Relaxed structures: P4/mmm TiAl(101) on I41/a CaZnF4(112)

7 cells of TiAl(101) on 2 of CaZnF4(112), with [12-1] along [1-10]; the film is strained by +1.9% and −1.1% in the plane and −0.1% along its normal. The learned potential PET-MAD placed the film on the substrate, for up to three pairs of terminations. DFT then relaxed up to 6 Å on each side of the interface, with the rest of the substrate held and the rest of the film rigid, and the same atoms of each slab alone.

The strained slab of P4/mmm TiAl(101) alone (35 Al and 35 Ti atoms), relaxed in r2SCAN+rVV10:
70
Lattice="0 7.4097 0 -13.1973 0 0 0 0 22.4" pbc="T T F"
Al -6.126 0.423 6.536
Al -11.782 1.481 6.536
Al -4.241 2.54 6.535
Al -9.897 3.599 6.535
Al -2.356 4.657 6.536
Al -8.012 5.716 6.536
Al -0.47 6.774 6.536
Ti -8.93 0.946 6.679
Ti -1.389 2.003 6.679
Ti -7.046 3.062 6.679
Ti -12.701 4.12 6.679
Ti -5.16 5.179 6.68
Ti -10.816 6.238 6.679
Ti -3.274 7.296 6.679
Al -1.673 0.345 8.894
Ti -4.509 0.878 8.907
Al -7.329 1.404 8.895
Ti -10.165 1.937 8.906
Al -12.985 2.462 8.894
Ti -2.624 2.996 8.906
Al -5.444 3.521 8.894
Ti -8.28 4.054 8.907
Al -11.1 4.579 8.894
Ti -0.739 5.113 8.906
Al -3.558 5.638 8.894
Ti -6.395 6.171 8.907
Al -9.214 6.697 8.894
Ti -12.051 7.23 8.907
Al -10.451 0.283 11.197
Ti -0.082 0.812 11.197
Al -2.91 1.341 11.197
Ti -5.738 1.871 11.197
Al -8.566 2.4 11.197
Ti -11.394 2.929 11.197
Al -1.024 3.458 11.197
Ti -3.852 3.987 11.197
Al -6.68 4.517 11.197
Ti -9.508 5.046 11.197
Al -12.336 5.575 11.197
Ti -1.967 6.105 11.197
Al -4.795 6.634 11.197
Ti -7.623 7.163 11.197
Al -6.04 0.225 13.505
Ti -8.864 0.763 13.481
Al -11.697 1.284 13.505
Ti -1.323 1.821 13.481
Al -4.155 2.343 13.505
Ti -6.979 2.88 13.481
Al -9.811 3.401 13.505
Ti -12.635 3.938 13.481
Al -2.27 4.46 13.505
Ti -5.094 4.997 13.481
Al -7.926 5.518 13.505
Ti -10.749 6.055 13.481
Al -0.385 6.577 13.505
Ti -3.208 7.114 13.481
Ti -4.46 0.691 15.753
Ti -10.116 1.749 15.753
Ti -2.575 2.808 15.753
Ti -8.231 3.866 15.753
Ti -0.689 4.925 15.753
Ti -6.345 5.983 15.753
Ti -12.001 7.042 15.753
Al -1.61 0.162 15.869
Al -7.266 1.221 15.869
Al -12.922 2.279 15.869
Al -5.381 3.338 15.869
Al -11.037 4.396 15.869
Al -3.496 5.455 15.869
Al -9.152 6.513 15.869
